Relaxed structures from a DFT study of the reaction CH3OH* + F* → CH3O* + HF* on Mo(110) precovered with 7.1 F per nm²

They can include metastable forms and reference structures, such as a clean host or a free molecule. Learned potentials proposed many of the starting structures, and made any amorphous part.

A slab (F8Mo64), relaxed in rev-vdW-DF2 with the first 32 atoms held:
72
Lattice="10.9074 0 0 -3.6358 10.2836 0 0 0 22.5" pbc="T T F"
Mo 0 0 6
Mo 2.727 0 6
Mo 5.454 0 6
Mo 8.181 0 6
Mo -0.909 2.571 6
Mo 1.818 2.571 6
Mo 4.545 2.571 6
Mo 7.272 2.571 6
Mo -1.818 5.142 6
Mo 0.909 5.142 6
Mo 3.636 5.142 6
Mo 6.363 5.142 6
Mo -2.727 7.713 6
Mo 0 7.713 6
Mo 2.727 7.713 6
Mo 5.454 7.713 6
Mo 0.909 1.285 8.226
Mo 3.636 1.285 8.226
Mo 6.363 1.285 8.226
Mo 9.089 1.285 8.226
Mo 0 3.856 8.226
Mo 2.727 3.856 8.226
Mo 5.454 3.856 8.226
Mo 8.181 3.856 8.226
Mo -0.909 6.427 8.226
Mo 1.818 6.427 8.226
Mo 4.545 6.427 8.226
Mo 7.272 6.427 8.226
Mo -1.818 8.998 8.226
Mo 0.909 8.998 8.226
Mo 3.636 8.998 8.226
Mo 6.363 8.998 8.226
Mo 4.558 2.557 10.449
Mo -1.815 5.139 10.447
Mo 3.629 5.136 10.447
Mo 2.734 7.718 10.441
Mo 5.449 0.004 10.471
Mo -0.905 2.568 10.482
Mo 1.8 2.575 10.471
Mo 7.269 2.574 10.456
Mo 0.916 5.135 10.476
Mo 6.363 5.141 10.479
Mo -2.707 7.721 10.457
Mo 0.018 7.716 10.473
Mo 5.466 7.698 10.5
Mo -3.627 10.27 10.493
Mo -0.892 10.272 10.468
Mo 4.555 10.269 10.466
Mo 8.981 1.225 12.611
Mo 3.573 1.417 12.623
Mo 8.269 3.714 12.648
Mo 2.89 3.856 12.638
Mo 5.38 3.975 12.636
Mo -0.954 6.339 12.564
Mo 1.794 6.412 12.62
Mo 7.386 6.398 12.596
Mo 4.565 6.469 12.614
Mo 3.523 9.022 12.59
Mo 6.462 1.192 12.672
Mo 1.097 1.266 12.675
Mo -0.162 3.837 12.68
Mo 0.966 8.79 12.683
Mo 6.543 8.982 12.722
Mo -1.868 9.089 12.68
F 4.888 0.875 14.146
F 6.662 3.122 14.09
F 5.907 5.703 14.106
F 4.741 8.126 14.065
F 9.784 0.171 14.224
F 0.491 2.577 14.227
F 2.109 5.004 14.216
F -0.484 8.809 14.247
